Relaxed structures from a DFT study of interstitial H near the interface of monoclinic HfO2(001) on amorphous SiO2

They can include metastable forms and reference structures, such as a clean host or a free molecule. Learned potentials proposed many of the starting structures, and made any amorphous part.

A periodic cell (HHf50O178Si39, charge -1), relaxed in r2SCAN:
268
Lattice="11.4649 0 0 0.1224 11.5557 0 0 0 26.6217" pbc="T T T"
O 10.462 1.834 0.086
O 0.484 4.044 0.075
O 1.04 6.638 0.097
O 2.878 8.507 0.133
O 7.916 8.855 0.111
O 3.393 11.241 0.07
O 6.095 3.834 0.201
O 7.442 0.343 0.541
O 2.735 2.259 0.504
O 0.599 9.255 0.5
O 9.578 5.321 0.591
Hf 5.698 11.39 0.708
H 5.148 8.316 0.785
O 6.017 6.286 0.883
Hf 4.007 6.815 0.898
Hf 9.988 9.031 0.969
Hf 0.745 2.217 1.225
Hf 7.526 4.651 1.165
Hf 9.059 0.89 1.409
Hf 4.633 3.14 1.356
Hf 2.39 10.039 1.536
Hf 0.123 5.591 1.592
Hf 6.827 7.965 1.664
O 1.169 0.293 1.775
O 8.252 2.796 1.816
O 3.654 4.961 1.767
O 10.628 7.377 2.01
O 6.054 9.879 2.03
O 5.439 1.466 2.348
O 10.087 10.737 2.379
O 0.913 3.761 2.541
O 7.819 6.189 2.623
O 3.3 8.35 2.583
O 10.79 1.762 2.744
O 8.597 8.686 2.714
O 6.221 4.086 2.79
O 3.849 10.963 2.752
O 1.605 6.269 2.873
O 3.492 2.853 3.22
O 8.079 0.595 3.267
O 10.369 5.149 3.297
O 1.225 9.727 3.261
O 5.779 7.557 3.398
Hf 0.202 -0.001 3.631
Hf 7.141 2.377 3.642
Hf 2.626 4.656 3.674
Hf 9.496 6.985 3.721
Hf 4.85 9.384 3.722
Hf 3.967 1.065 4.014
Hf 1.784 7.935 4.124
Hf 8.642 10.331 4.066
Hf 10.864 3.377 4.152
Hf 6.331 5.717 4.176
O 1.929 0.783 4.409
O 8.853 3.058 4.519
O 4.322 5.398 4.5
O 6.667 9.96 4.54
O 11.243 7.587 4.584
O 5.859 1.348 5.015
O 10.524 10.563 5.026
O 1.311 3.662 5.105
O 8.231 5.945 5.185
O 3.658 8.271 5.173
O 11.15 1.477 5.339
O 4.378 10.753 5.339
O 6.597 3.816 5.371
O 2.072 6.105 5.439
O 8.952 8.404 5.384
O 3.591 2.07 5.895
O 1.369 9.011 5.92
O 8.273 11.347 5.907
O 10.504 4.379 5.992
O 5.96 6.667 6.033
Hf 1.589 1.753 6.271
Hf 8.485 4.077 6.347
Hf 10.861 8.635 6.331
Hf 6.285 10.974 6.295
Hf 3.937 6.379 6.373
Hf 9.899 0.432 6.69
Hf 5.318 2.763 6.693
Hf 3.113 9.669 6.733
Hf 0.782 5.078 6.782
Hf 7.716 7.366 6.8
O 2.15 11.47 7.049
O 8.977 2.251 7.143
O 6.748 9.157 7.148
O 4.387 4.557 7.152
O 11.319 6.871 7.245
O 10.882 10.303 7.637
O 6.214 1.075 7.656
O 1.66 3.37 7.715
O 8.584 5.668 7.805
O 4.009 7.978 7.78
O 4.787 10.539 7.935
O 0.103 1.309 7.952
O 7.02 3.646 7.993
O 9.361 8.208 8.05
O 2.454 5.934 8.055
O 8.811 0.087 8.514
O 4.274 2.44 8.533
O 2.005 9.312 8.508
O 11.166 4.724 8.643
O 6.654 7.037 8.691
Hf 7.914 1.887 8.895
Hf 5.673 8.822 8.944
Hf 1.09 11.128 8.866
Hf 3.328 4.221 8.97
Hf 10.24 6.527 9.074
Hf 4.709 0.614 9.277
Hf 9.381 9.851 9.349
Hf 0.168 2.905 9.367
Hf 7.109 5.216 9.437
Hf 2.5 7.571 9.449
O 2.713 0.253 9.677
O 7.403 9.521 9.757
O 9.642 2.445 9.879
O 5.102 4.895 9.874
O 0.537 7.12 9.929
O 11.258 10.136 10.201
O 6.593 0.844 10.252
O 2.029 3.179 10.307
O 8.967 5.393 10.429
O 4.428 7.739 10.407
O 0.466 0.999 10.548
O 7.336 3.3 10.539
O 5.142 10.238 10.519
O 2.832 5.604 10.644
O 9.697 7.918 10.75
O 4.322 1.629 11.075
O 2.111 8.862 11.114
O 8.97 10.973 11.139
O 11.26 3.874 11.273
Hf 2.32 1.211 11.525
O 6.718 6.133 11.539
Hf 9.222 3.635 11.593
Hf 4.713 5.928 11.63
Hf 7.068 10.455 11.61
Hf 0.121 8.261 11.713
Hf 6.138 2.198 11.79
Hf 10.755 11.544 11.826
Hf 3.854 9.475 11.902
Hf 1.563 4.593 12.031
Hf 8.428 7.032 12.379
O 7.557 8.769 12.405
O 3.039 11.157 12.375
O 5.014 3.85 12.501
O 1.47 6.889 12.572
O 11.007 9.848 12.716
O 9.645 1.656 12.81
O 2.541 2.889 12.85
O 7.21 0.671 12.885
O 4.006 7.736 13.026
O 7.612 3.077 13.054
O 9.371 4.93 13.113
O 5.468 10.495 13.095
O 0.695 0.661 13.152
O 10.498 7.075 13.191
O 3.298 5.404 13.279
Si 4 3.09 13.544
O 4.776 1.584 13.619
Si 8.251 1.708 13.649
Si 2.719 6.892 13.596
O 0.501 4.791 13.674
Si 10.606 5.585 13.952
Si 5.029 0.034 14.243
O 1.593 9.815 14.271
O 8.095 6.924 14.374
Si 0.828 11.285 14.462
O 3.876 3.506 15.058
O 2.287 7.394 15.081
O 3.931 11.005 15.09
O 10.786 11.032 15.066
O 8.197 1.676 15.277
O 6.134 0.232 15.397
Si 1.591 8.787 15.539
O 10.424 5.386 15.558
O 8.936 9.136 15.574
O 1.526 0.407 15.713
Si 8.232 7.667 15.776
O 11.502 8.635 15.944
Si 10.34 9.783 16.01
Si 6.887 1.375 16.235
Si 2.897 11.107 16.309
O 5.988 2.727 16.438
O 6.768 7.823 16.426
Si 4.595 3.573 16.486
O 2.42 9.589 16.695
O 4.772 5.151 16.774
O 9.054 6.921 16.995
Si 10.271 5.867 17.09
O 3.519 2.963 17.517
O 10.249 10.332 17.513
O 3.419 0.308 17.573
O 0.175 6.578 17.586
O 7.211 0.773 17.702
O 4.573 7.701 17.671
Si 6.088 8.302 17.793
Si 4.209 6.136 17.935
O 6.334 9.888 17.863
O 2.632 5.969 18.145
O 10.023 4.708 18.245
Si 3.079 1.679 18.377
O 1.505 1.692 18.707
Si 7.039 11.071 18.714
Si 1.22 6.378 18.794
Si 10.075 10.583 19.085
O 6.656 7.689 19.2
O 4.997 5.641 19.256
O 8.474 10.679 19.378
O 10.74 0.378 19.476
O 1.377 7.739 19.629
O 3.987 1.728 19.694
Si 10.715 4.395 19.714
O 0.653 5.21 19.758
Si 0.393 1.471 19.87
O 10.769 9.379 19.926
O 5.945 11.367 19.864
O 11.036 2.846 19.995
Si 6.147 6.423 20.071
O 7.391 5.452 20.351
Si 0.757 8.929 20.506
O 1.83 10.155 20.459
Si 4.834 0.784 20.686
O 9.793 4.851 20.967
O 1.196 1.019 21.225
O 5.87 1.714 21.488
O 5.45 6.812 21.492
O 3.695 0.001 21.568
Si 8.325 5.01 21.597
Si 2.211 11.251 21.61
O 5.2 4.18 21.973
O 0.595 8.474 22.053
O 7.732 3.597 22.191
Si 6.228 2.993 22.388
Si 5.015 5.681 22.57
O 8.29 6.189 22.729
O 1.739 10.603 23.036
O 3.528 5.819 23.119
Si 0.773 9.318 23.429
O 5.991 2.441 23.897
O 5.989 5.786 23.856
O 10.791 9.803 23.929
Si 7.371 6.576 24.031
O 10.117 0.692 24.309
O 7.072 8.135 24.288
O 11.307 2.962 24.408
O 1.671 4.81 24.442
O 3.43 1.397 24.537
O 8.284 10.371 24.465
Si 3.216 5.184 24.591
O 1.365 8.388 24.605
O 10.616 5.434 24.781
Si 9.809 10.747 24.785
Si 4.725 2.372 24.884
O 4.059 3.838 24.916
Si 0.302 4.359 25.1
Si 11.087 1.591 25.199
Si 7.263 9.411 25.298
O 8.092 5.968 25.351
O 1.092 1.005 25.683
O 3.61 6.226 25.72
O 5.936 10.207 25.71
Si 9.643 6.192 25.825
Si 2.736 1.032 25.972
O 10.061 7.72 25.991
Si 1.387 8.121 26.207
O 5.054 1.689 26.331
O 9.98 10.742 26.393

A periodic cell (HHf50O178Si39, charge +1), relaxed in r2SCAN:
268
Lattice="11.4649 0 0 0.1224 11.5557 0 0 0 26.6217" pbc="T T T"
O 10.502 1.84 0.116
O 0.523 4.107 0.075
O 2.872 8.665 0.101
O 7.921 8.819 0.107
O 3.462 11.347 0.11
H 5.597 6.098 0.234
O 1.203 6.772 0.246
O 6.139 4.327 0.337
O 2.787 2.314 0.53
O 9.635 5.31 0.525
O 0.578 9.337 0.517
O 7.451 0.224 0.657
O 5.414 6.923 0.74
Hf 5.673 11.414 0.701
Hf 9.993 9.026 0.98
Hf 3.278 6.764 1.075
Hf 0.782 2.238 1.238
Hf 7.793 4.482 1.271
Hf 9.132 0.773 1.411
Hf 4.737 3.199 1.419
Hf 0.082 5.571 1.605
Hf 2.409 10.123 1.56
Hf 6.843 8.008 1.713
O 1.192 0.321 1.785
O 8.294 2.663 1.798
O 3.621 4.892 1.778
O 5.823 9.69 1.87
O 10.62 7.36 2.018
O 5.468 1.438 2.379
O 10.129 10.669 2.414
O 7.74 6.158 2.463
O 0.9 3.786 2.561
O 3.287 8.351 2.571
O 10.813 1.743 2.748
O 8.575 8.659 2.718
O 6.301 3.998 2.835
O 1.723 6.285 2.763
O 3.866 10.958 2.79
O 3.546 2.85 3.24
O 10.309 5.11 3.231
O 8.153 0.554 3.299
O 1.255 9.739 3.281
O 5.862 7.561 3.469
Hf 0.212 0.004 3.677
Hf 7.142 2.277 3.712
Hf 2.615 4.601 3.727
Hf 9.486 6.971 3.737
Hf 4.83 9.347 3.771
Hf 3.972 1.047 4.054
Hf 8.666 10.303 4.122
Hf 10.855 3.338 4.183
Hf 6.31 5.67 4.195
Hf 1.763 7.942 4.159
O 1.936 0.784 4.417
O 8.85 3.038 4.508
O 4.316 5.375 4.486
O 6.648 10.021 4.453
O 11.228 7.54 4.57
O 5.866 1.308 5.049
O 1.31 3.627 5.113
O 8.216 5.926 5.12
O 10.55 10.55 5.058
O 3.643 8.248 5.164
O 11.148 1.469 5.347
O 6.598 3.78 5.399
O 2.054 6.074 5.402
O 8.95 8.383 5.372
O 4.372 10.723 5.36
O 3.594 2.041 5.916
O 1.357 8.966 5.929
O 8.275 11.289 5.935
O 10.493 4.381 5.967
O 5.948 6.592 6.051
Hf 1.59 1.73 6.312
Hf 6.274 10.953 6.32
Hf 8.474 4.048 6.372
Hf 3.918 6.348 6.396
Hf 10.843 8.614 6.367
Hf 9.902 0.411 6.735
Hf 5.316 2.744 6.742
Hf 0.769 5.058 6.811
Hf 7.693 7.34 6.81
Hf 3.106 9.649 6.769
O 2.136 11.438 7.05
O 8.964 2.229 7.137
O 4.365 4.53 7.149
O 6.71 9.116 7.104
O 11.315 6.852 7.243
O 6.205 1.036 7.669
O 1.649 3.343 7.722
O 10.878 10.265 7.655
O 8.571 5.644 7.777
O 4.001 7.945 7.774
O 4.776 10.509 7.944
O 0.095 1.28 7.96
O 7.012 3.616 8.01
O 2.438 5.91 8.044
O 9.345 8.186 8.036
O 8.823 0.075 8.53
O 2.002 9.291 8.517
O 4.276 2.426 8.554
O 11.151 4.702 8.631
O 6.663 7.026 8.689
Hf 7.908 1.866 8.928
Hf 1.084 11.107 8.9
Hf 3.318 4.204 8.998
Hf 5.661 8.8 8.965
Hf 10.224 6.509 9.091
Hf 4.697 0.591 9.308
Hf 0.156 2.887 9.395
Hf 9.375 9.821 9.379
Hf 7.095 5.199 9.462
Hf 2.49 7.548 9.479
O 2.7 0.247 9.679
O 7.385 9.532 9.732
O 9.632 2.433 9.879
O 5.089 4.883 9.874
O 0.524 7.093 9.932
O 11.258 10.122 10.216
O 6.587 0.835 10.266
O 2.022 3.171 10.315
O 8.965 5.374 10.412
O 4.43 7.728 10.403
O 5.13 10.227 10.526
O 0.454 0.987 10.557
O 7.329 3.287 10.553
O 2.826 5.599 10.649
O 9.684 7.919 10.73
O 4.312 1.609 11.087
O 2.11 8.834 11.119
O 8.963 10.95 11.146
O 11.249 3.858 11.273
O 6.71 6.104 11.528
Hf 2.306 1.204 11.552
Hf 9.21 3.616 11.616
Hf 7.053 10.457 11.621
Hf 4.703 5.91 11.656
Hf 0.109 8.246 11.727
Hf 6.125 2.188 11.818
Hf 3.854 9.46 11.922
Hf 10.746 11.532 11.851
Hf 1.549 4.587 12.056
Hf 8.404 7.022 12.399
O 7.515 8.751 12.376
O 3.021 11.136 12.364
O 5 3.847 12.504
O 1.458 6.873 12.585
O 10.992 9.828 12.721
O 9.634 1.654 12.808
O 7.209 0.661 12.893
O 2.533 2.883 12.864
O 4.006 7.701 13.016
O 7.602 3.066 13.068
O 9.346 4.933 13.107
O 5.455 10.501 13.101
O 0.697 0.658 13.152
O 10.476 7.067 13.177
O 3.278 5.387 13.29
O 4.77 1.585 13.626
Si 3.991 3.092 13.567
Si 2.709 6.881 13.611
Si 8.246 1.699 13.669
O 0.468 4.776 13.673
Si 10.581 5.584 13.956
Si 5.028 0.035 14.265
O 1.594 9.827 14.274
O 8.06 6.931 14.37
Si 0.835 11.298 14.479
O 3.879 3.521 15.074
O 2.286 7.406 15.085
O 3.926 11.007 15.102
O 10.784 11.046 15.053
O 8.202 1.67 15.29
O 6.138 0.239 15.406
Si 1.586 8.8 15.546
O 8.933 9.141 15.526
O 10.399 5.406 15.554
O 1.531 0.423 15.721
Si 8.208 7.69 15.771
O 11.493 8.646 15.932
Si 10.328 9.791 15.992
Si 6.887 1.384 16.253
Si 2.897 11.117 16.329
O 5.994 2.739 16.437
O 6.748 7.88 16.414
Si 4.604 3.587 16.505
O 2.407 9.601 16.706
O 4.787 5.163 16.796
O 9.022 6.938 16.985
Si 10.243 5.886 17.088
O 3.527 2.975 17.531
O 10.209 10.336 17.492
O 3.419 0.32 17.587
O 0.14 6.605 17.587
O 7.2 0.789 17.722
O 4.553 7.721 17.653
Si 6.061 8.335 17.787
Si 4.188 6.16 17.931
O 6.29 9.923 17.88
O 2.606 5.99 18.096
O 10.001 4.713 18.224
Si 3.072 1.695 18.386
O 1.494 1.705 18.699
Si 7.02 11.089 18.732
Si 1.203 6.38 18.774
Si 10.053 10.584 19.066
O 6.631 7.715 19.19
O 4.937 5.692 19.287
O 8.457 10.678 19.382
O 10.73 0.373 19.453
O 1.365 7.723 19.642
O 3.965 1.743 19.715
Si 10.706 4.394 19.681
O 0.654 5.189 19.721
Si 0.37 1.476 19.848
O 10.754 9.375 19.896
O 5.946 11.4 19.899
O 11.002 2.844 19.979
Si 6.121 6.456 20.066
O 7.363 5.471 20.321
Si 0.733 8.928 20.486
O 1.814 10.147 20.461
Si 4.811 0.801 20.707
O 9.792 4.88 20.931
O 1.168 1.023 21.211
O 5.819 1.736 21.544
Si 8.322 5.035 21.543
O 5.469 6.845 21.514
O 3.668 0.01 21.583
Si 2.184 11.262 21.592
O 5.199 4.217 22.03
O 0.54 8.493 22.045
O 7.74 3.624 22.153
Si 6.243 3.026 22.388
Si 5.031 5.728 22.599
O 8.301 6.219 22.682
O 1.694 10.63 23.033
O 3.557 5.887 23.186
Si 0.735 9.344 23.4
O 6.091 2.504 23.929
O 6.014 5.847 23.886
Si 7.403 6.635 23.973
O 10.764 9.802 23.971
O 7.103 8.195 24.245
O 10.139 0.703 24.34
O 11.251 2.992 24.43
O 1.727 4.697 24.409
O 8.269 10.437 24.516
O 3.571 1.443 24.622
Si 3.236 5.195 24.622
O 1.332 8.41 24.589
O 10.717 5.51 24.765
Si 9.803 10.772 24.809
Si 4.841 2.453 24.925
O 4.163 3.905 24.968
Si 0.338 4.367 25.078
Si 11.101 1.615 25.213
O 8.148 6.072 25.309
Si 7.26 9.431 25.295
O 1.139 1.079 25.68
O 5.931 10.212 25.731
O 3.472 6.188 25.826
Si 9.689 6.231 25.771
Si 2.769 1.113 25.99
O 10.172 7.729 26.018
Si 1.371 8.261 26.184
O 5.271 1.883 26.409
O 9.962 10.771 26.433

A periodic cell (HHf50O178Si39, charge -1), relaxed in r2SCAN:
268
Lattice="11.4649 0 0 0.1224 11.5557 0 0 0 26.6217" pbc="T T T"
O 0.534 4.024 0.041
O 10.502 1.807 0.098
O 1.014 6.657 0.097
O 3.439 11.252 0.084
O 2.88 8.505 0.168
O 7.945 8.86 0.184
O 6.081 4.244 0.309
O 5.594 7.39 0.286
O 2.778 2.234 0.506
O 9.661 5.264 0.539
O 0.609 9.264 0.515
O 7.455 0.229 0.658
Hf 5.681 11.38 0.725
Hf 3.876 6.781 0.949
Hf 9.983 8.994 0.982
Hf 0.785 2.209 1.22
Hf 7.742 4.49 1.21
Hf 9.132 0.781 1.408
Hf 4.71 3.193 1.398
Hf 0.145 5.571 1.569
Hf 2.422 10.042 1.56
O 3.534 4.851 1.713
Hf 6.787 7.932 1.716
O 1.192 0.276 1.768
O 8.3 2.686 1.771
O 5.849 9.714 1.916
O 10.62 7.336 1.992
H 5.347 6.292 2.31
O 5.472 1.435 2.384
O 7.79 6.158 2.423
O 10.143 10.684 2.407
O 0.907 3.748 2.539
O 3.383 8.316 2.604
O 10.821 1.733 2.74
O 8.624 8.681 2.719
O 6.305 3.996 2.804
O 1.626 6.274 2.849
O 3.856 10.97 2.778
O 3.543 2.851 3.24
O 10.334 5.115 3.246
O 8.184 0.587 3.302
O 1.275 9.711 3.277
Hf 0.343 11.543 3.644
Hf 7.137 2.302 3.686
Hf 2.603 4.622 3.663
Hf 9.486 6.969 3.703
O 6.154 7.783 3.734
Hf 4.869 9.372 3.786
Hf 3.977 1.05 4.03
Hf 10.855 3.358 4.146
Hf 6.239 5.752 4.077
Hf 1.787 7.91 4.139
Hf 8.67 10.308 4.089
O 1.935 0.791 4.407
O 6.652 10.209 4.436
O 8.851 3.05 4.496
O 4.277 5.423 4.47
O 11.219 7.579 4.562
O 5.86 1.338 5.053
O 1.304 3.645 5.1
O 8.201 5.935 5.092
O 10.556 10.555 5.051
O 3.657 8.254 5.186
O 11.148 1.474 5.34
O 6.58 3.789 5.368
O 2.043 6.095 5.435
O 8.936 8.404 5.372
O 4.363 10.74 5.368
O 3.588 2.048 5.914
O 1.362 8.973 5.932
O 10.488 4.387 5.962
O 8.296 11.294 5.958
O 5.933 6.549 6.073
Hf 1.588 1.749 6.277
Hf 8.452 4.085 6.312
Hf 10.84 8.634 6.331
Hf 6.289 10.996 6.301
Hf 3.917 6.365 6.385
Hf 9.908 0.437 6.707
Hf 5.313 2.769 6.704
Hf 7.67 7.347 6.743
Hf 3.1 9.662 6.746
Hf 0.759 5.072 6.778
O 2.124 11.456 7.046
O 8.953 2.255 7.123
O 4.332 4.53 7.138
O 6.677 9.124 7.069
O 11.301 6.866 7.233
O 6.21 1.074 7.667
O 1.642 3.365 7.717
O 10.876 10.292 7.651
O 8.564 5.672 7.758
O 3.991 7.966 7.785
O 4.775 10.539 7.944
O 0.094 1.308 7.958
O 7.002 3.652 7.987
O 9.337 8.212 8.029
O 2.433 5.931 8.056
O 8.832 0.107 8.537
O 2 9.314 8.521
O 4.273 2.443 8.553
O 11.143 4.722 8.63
O 6.66 7.051 8.685
Hf 7.906 1.894 8.89
Hf 5.659 8.819 8.932
Hf 1.078 11.126 8.876
Hf 3.308 4.216 8.973
Hf 10.216 6.533 9.054
Hf 4.698 0.611 9.284
Hf 9.376 9.846 9.344
Hf 0.152 2.909 9.369
Hf 7.092 5.222 9.417
Hf 2.485 7.565 9.452
O 2.699 0.262 9.677
O 7.384 9.559 9.712
O 9.629 2.459 9.872
O 5.085 4.912 9.857
O 0.514 7.123 9.919
O 11.252 10.132 10.211
O 6.585 0.848 10.255
O 2.013 3.18 10.312
O 8.95 5.396 10.403
O 4.421 7.742 10.402
O 7.319 3.307 10.531
O 5.128 10.238 10.517
O 0.449 1 10.553
O 2.816 5.607 10.645
O 9.674 7.928 10.736
O 4.31 1.621 11.086
O 2.1 8.854 11.118
O 8.96 10.96 11.144
O 11.243 3.885 11.268
Hf 2.305 1.214 11.531
O 6.705 6.127 11.534
Hf 9.203 3.645 11.584
Hf 4.702 5.932 11.625
Hf 7.05 10.469 11.594
Hf 0.104 8.264 11.707
Hf 6.125 2.204 11.788
Hf 10.741 11.541 11.831
Hf 3.844 9.475 11.901
Hf 1.547 4.596 12.034
Hf 8.406 7.04 12.371
O 7.514 8.766 12.37
O 3.018 11.153 12.37
O 4.998 3.856 12.491
O 1.452 6.889 12.573
O 10.995 9.845 12.723
O 9.631 1.661 12.801
O 7.197 0.676 12.881
O 2.528 2.893 12.856
O 7.599 3.083 13.049
O 3.996 7.733 13.02
O 9.348 4.944 13.101
O 5.453 10.507 13.091
O 0.682 0.667 13.156
O 10.478 7.081 13.181
O 3.281 5.405 13.276
Si 3.989 3.101 13.545
O 4.765 1.595 13.626
Si 8.24 1.713 13.643
Si 2.705 6.895 13.592
O 0.476 4.792 13.67
Si 10.584 5.593 13.944
Si 5.02 0.042 14.244
O 1.585 9.827 14.274
O 8.073 6.946 14.367
Si 0.82 11.295 14.469
O 3.88 3.533 15.056
O 2.279 7.402 15.077
O 3.924 11.013 15.095
O 10.779 11.042 15.075
O 8.19 1.682 15.271
O 6.129 0.236 15.395
O 10.401 5.395 15.549
Si 1.581 8.794 15.537
O 8.924 9.149 15.565
O 1.52 0.418 15.716
Si 8.218 7.682 15.773
O 11.491 8.638 15.937
Si 10.331 9.786 16.01
Si 6.881 1.381 16.232
Si 2.889 11.113 16.314
O 5.983 2.732 16.437
O 6.759 7.839 16.435
Si 4.593 3.582 16.489
O 2.408 9.595 16.697
O 4.776 5.155 16.797
O 9.044 6.936 16.988
Si 10.258 5.876 17.083
O 3.511 2.965 17.508
O 10.238 10.319 17.518
O 3.407 0.311 17.581
O 0.166 6.581 17.577
O 7.207 0.779 17.699
O 4.564 7.71 17.674
Si 6.077 8.313 17.803
Si 4.202 6.146 17.949
O 6.318 9.901 17.872
O 2.622 5.982 18.14
O 10.007 4.718 18.238
Si 3.069 1.688 18.377
O 1.494 1.706 18.705
Si 7.029 11.085 18.717
Si 1.207 6.382 18.788
Si 10.063 10.585 19.088
O 6.639 7.705 19.214
O 4.977 5.664 19.282
O 8.463 10.688 19.381
O 10.733 0.382 19.464
O 1.352 7.739 19.634
O 3.976 1.745 19.695
Si 10.701 4.403 19.706
O 0.646 5.204 19.743
Si 0.377 1.48 19.863
O 10.752 9.386 19.94
O 5.939 11.392 19.868
O 11.012 2.85 19.987
Si 6.133 6.441 20.093
O 7.383 5.472 20.358
Si 0.741 8.931 20.514
O 1.816 10.155 20.46
Si 4.819 0.8 20.691
O 9.79 4.874 20.959
O 1.179 1.025 21.219
O 5.842 1.726 21.512
O 5.45 6.825 21.521
O 3.677 0.011 21.563
Si 8.323 5.022 21.598
Si 2.194 11.258 21.604
O 5.214 4.197 22.006
O 0.587 8.48 22.065
O 7.745 3.593 22.167
Si 6.242 3.003 22.397
Si 5.019 5.697 22.607
O 8.283 6.181 22.748
O 1.721 10.62 23.036
O 3.53 5.834 23.149
Si 0.774 9.324 23.439
O 6.064 2.454 23.916
O 5.988 5.802 23.895
O 10.793 9.781 23.968
Si 7.377 6.575 24.063
O 10.116 0.662 24.327
O 1.677 4.662 24.339
O 7.119 8.136 24.316
O 11.234 2.943 24.404
O 8.284 10.358 24.535
O 3.556 1.356 24.602
Si 3.188 5.134 24.587
O 1.395 8.411 24.614
O 10.669 5.45 24.749
Si 9.81 10.726 24.822
Si 4.807 2.388 24.917
O 4.106 3.83 24.892
Si 0.311 4.325 25.064
Si 11.091 1.57 25.198
O 8.123 5.951 25.365
Si 7.265 9.382 25.364
O 1.126 1.01 25.639
O 5.947 10.218 25.734
O 3.42 6.119 25.785
Si 9.682 6.185 25.795
Si 2.751 1.025 25.977
O 10.07 7.717 25.979
Si 1.387 8.137 26.214
O 5.235 1.83 26.394
O 9.998 10.751 26.435
